Relaxed point defects in CuHg2AlSe4 (I-4)

Each is one defect in a periodic cell, named by the atoms that it adds and removes. Nearby atoms may have rearranged, and its site needn't be the most stable one. Unless it was free, the lattice is the bulk crystal's, which may come from another functional.

One interstitial I atom (Al6Cu6Hg12ISe24, charge -1), loosely relaxed in r2SCAN:
49
Lattice="2.9578 -8.8735 -5.7653 2.9578 8.8735 -5.7653 8.8735 -2.9578 5.7653" pbc="T T T"
Hg 5.803 -2.905 -8.786
Se 7.606 -4.372 -7.302
Se 10.119 -1.364 -7.344
Se 7.634 1.545 -7.279
Se 4.29 4.391 -7.308
Se 4.12 -1.582 -7.134
Hg 5.769 -5.902 -6.066
Hg 5.9 0.012 -5.99
Cu 8.659 -2.681 -5.945
Cu 3.076 2.967 -5.8
Cu 2.976 8.808 -5.797
Cu 3.097 -3.064 -5.557
Se 10.34 -3.817 -4.642
Se 7.246 -7.52 -4.484
Se 4.56 1.723 -4.38
Se 10.429 1.739 -4.393
Se 4.477 7.603 -4.358
Se 13.244 -1.987 -4.264
Se 7.396 -1.505 -4.289
Se 7.419 4.2 -4.347
Se 4.799 -4.094 -4.157
Hg 8.143 -5.043 -3.686
Hg 2.979 -5.986 -3.208
Al 5.898 -8.765 -2.98
Hg 3.184 -0.081 -2.982
Hg 8.965 0.123 -2.88
Al 5.956 2.983 -2.878
I 10.286 -6.733 -2.772
Al 11.737 -3.05 -2.826
Al 6.06 -2.748 -2.711
Se 1.361 1.201 -1.604
Se 10.61 -1.471 -1.412
Se 7.18 1.524 -1.408
Se 10.589 4.345 -1.424
Se 7.221 -4.291 -1.311
Se 4.747 -1.393 -1.282
Se 11.376 -8.276 -0.255
Hg 8.885 -8.902 -0.121
Hg 2.961 -2.996 -0.073
Cu 5.941 -5.912 -0.038
Hg 8.983 -2.882 0.159
Cu 5.998 0.098 0.154
Hg 8.849 2.922 0.172
Se 10.41 -4.719 1.438
Se 10.434 1.104 1.439
Se 7.45 -1.226 1.557
Al 8.919 -5.926 2.878
Hg 5.97 -3.011 2.873
Al 8.898 0.006 3.123

One interstitial I atom (Al6Cu6Hg12ISe24, charge +1), loosely relaxed in r2SCAN:
49
Lattice="2.9578 -8.8735 -5.7653 2.9578 8.8735 -5.7653 8.8735 -2.9578 5.7653" pbc="T T T"
Cu 5.846 -0.09 -11.377
Al 8.857 0 -8.59
Hg 5.919 2.901 -8.637
Hg 6.119 -2.884 -8.325
Se 7.633 1.477 -7.153
Se 4.228 4.496 -7.247
Se 7.7 -4.573 -7.05
Se 10.113 -1.45 -7.139
Se 4.235 -1.422 -7.107
Cu 3.039 -2.997 -5.78
Cu 8.866 -2.937 -5.795
Cu 3.017 3.047 -5.836
Hg 5.888 -5.979 -5.656
Hg 11.873 -0.02 -5.681
Hg 5.915 0.061 -5.661
Cu 8.798 2.954 -5.666
Se 7.331 -1.764 -4.368
Se 4.358 1.72 -4.364
I 11.827 -5.949 -4.282
Se 4.446 -4.22 -4.275
Se 10.367 1.728 -4.321
Se 7.314 4.244 -4.308
Se 4.446 7.592 -4.251
Se 7.412 -7.66 -4.245
Se 13.248 -1.776 -4.246
Se 9.997 -3.948 -3.986
Hg 8.974 -0.197 -3.035
Al 5.819 2.949 -2.938
Al 5.891 -2.952 -2.831
Hg 2.905 0.017 -2.836
Al 11.776 -2.914 -2.735
Hg 8.663 -5.995 -2.582
Se 7.023 1.295 -1.671
Se 10.731 4.629 -1.672
Se 4.687 -1.425 -1.413
Hg 8.881 2.964 -1.439
Se 10.599 -7.452 -1.339
Se 7.052 -4.361 -1.271
Se 10.577 -1.398 -1.323
Se 1.218 1.368 -1.255
Hg 8.898 -2.963 0.045
Hg 2.94 -2.897 -0.048
Cu 5.931 0.019 0.067
Se 10.446 -4.669 1.365
Se 7.502 -1.153 1.434
Se 10.716 0.973 1.784
Hg 5.799 -2.715 2.702
Al 8.971 -5.879 2.787
Al 8.947 -0.081 3.042

One interstitial I atom (Al6Cu6Hg12ISe24, atomic moments summing to 0.7 μB), loosely relaxed in r2SCAN:
49
Lattice="2.9578 -8.8735 -5.7653 2.9578 8.8735 -5.7653 8.8735 -2.9578 5.7653" pbc="T T T"
Hg 5.902 -2.868 -8.725
Se 7.565 -4.477 -7.279
Se 10.019 -1.443 -7.267
Se 7.7 1.556 -7.232
Se 4.234 4.452 -7.21
Se 4.242 -1.517 -7.107
Hg 5.738 -6.047 -5.958
Hg 5.999 0.061 -5.916
Cu 8.666 -2.972 -5.778
Cu 3.007 2.962 -5.761
Hg 5.933 5.897 -5.756
Hg 11.716 -0.188 -5.688
Se 10.709 -3.797 -4.749
Se 7.347 -7.484 -4.382
Se 4.548 1.732 -4.393
Se 10.425 1.733 -4.355
Se 4.584 -4.103 -4.292
Se 7.382 -1.609 -4.282
Se 7.448 4.217 -4.321
Se 4.488 7.66 -4.35
Se 13.42 -1.804 -4.168
Hg 8.269 -4.851 -3.843
Hg 3.19 -0.18 -3.117
Hg 3.027 -5.832 -2.962
Al 5.938 -8.762 -2.946
Hg 8.972 0.045 -2.882
Al 5.968 2.967 -2.895
Al 11.89 -2.993 -2.801
Al 5.903 -2.808 -2.78
Hg 8.897 5.92 -2.808
I 10.157 -6.343 -2.304
Se 1.421 1.145 -1.68
Se 7.122 -4.312 -1.423
Se 10.621 -1.5 -1.406
Se 7.194 1.493 -1.439
Se 10.636 4.409 -1.439
Se 4.689 -1.399 -1.327
Se 11.27 -8.431 -0.586
Cu 11.747 -6.107 -0.105
Cu 5.977 -5.891 -0.002
Hg 8.858 -2.908 0.05
Cu 0.052 0.019 -0.031
Hg 8.931 2.869 0.032
Cu 5.929 0.13 0.081
Se 10.357 -4.732 1.341
Se 7.372 -1.193 1.492
Se 10.389 1.185 1.478
Al 8.935 -5.897 2.877
Al 8.956 -0.122 2.951
